Relaxed point defects in ZnZr6N3 (P21/m)

Each is one defect in a periodic cell, named by the atoms that it adds and removes. Nearby atoms may have rearranged, and its site needn't be the most stable one. Unless it was free, the lattice is the bulk crystal's, which may come from another functional.

One Zn vacancy (N18Zn5Zr36), relaxed in r2SCAN:
59
Lattice="0 -9.7537 0 -10.0657 0 0.0017 3.2668 0 -9.7681" pbc="T T T"
N -5.43 -7.312 -9.533
N -5.434 -4.064 -9.531
N -5.43 -0.816 -9.533
Zr -0.296 -8.941 -9.205
Zr -0.337 -5.699 -9.217
Zr -0.337 -2.429 -9.217
Zr 2.442 -7.297 -8.571
Zr 2.43 -4.064 -8.555
Zr 2.442 -0.831 -8.571
Zr -4.732 -8.941 -8.141
Zr -4.728 -5.694 -8.12
Zr -4.728 -2.435 -8.12
N 0.238 -7.319 -7.651
N 0.183 -4.064 -7.67
N 0.238 -0.809 -7.651
Zr -2.093 -7.328 -7.141
Zr -2.109 -4.064 -7.148
Zr -2.093 -0.8 -7.141
N -3.482 -8.941 -6.284
Zr 0.663 -8.941 -6.252
N -3.418 -5.706 -6.273
N -3.418 -2.422 -6.273
Zn -6.859 -5.678 -6.199
Zr 0.532 -5.685 -6.236
Zn -6.859 -2.45 -6.199
Zr 0.532 -2.443 -6.236
Zr -4.692 -7.31 -5.366
Zr -4.641 -4.064 -5.361
Zr -4.692 -0.818 -5.366
Zr -2.167 -8.941 -4.433
Zr -2.172 -5.686 -4.398
Zr -2.172 -2.442 -4.398
Zn 0.054 -7.331 -3.604
Zn 0.045 -4.064 -3.568
Zn 0.054 -0.797 -3.604
Zr -7.324 -7.304 -3.487
N -3.403 -7.32 -3.506
Zr -7.326 -4.064 -3.515
N -3.398 -4.064 -3.477
Zr -7.324 -0.825 -3.487
N -3.403 -0.808 -3.506
Zr -4.707 -8.941 -2.614
Zr -4.693 -5.694 -2.599
Zr -4.693 -2.434 -2.599
N -6.991 -8.941 -2.076
N -6.997 -5.688 -2.086
N -6.997 -2.44 -2.086
Zr -2.065 -7.317 -1.661
Zr -2.065 -0.811 -1.661
Zr -2.084 -4.064 -1.635
Zr -9.219 -8.941 -1.216
Zr -9.233 -5.689 -1.21
Zr -9.233 -2.439 -1.21
Zr -6.44 -7.323 -0.513
Zr -6.458 -4.064 -0.53
Zr -6.44 -0.805 -0.513
N -1.356 -8.941 -0.26
N -1.359 -5.7 -0.24
N -1.359 -2.428 -0.24
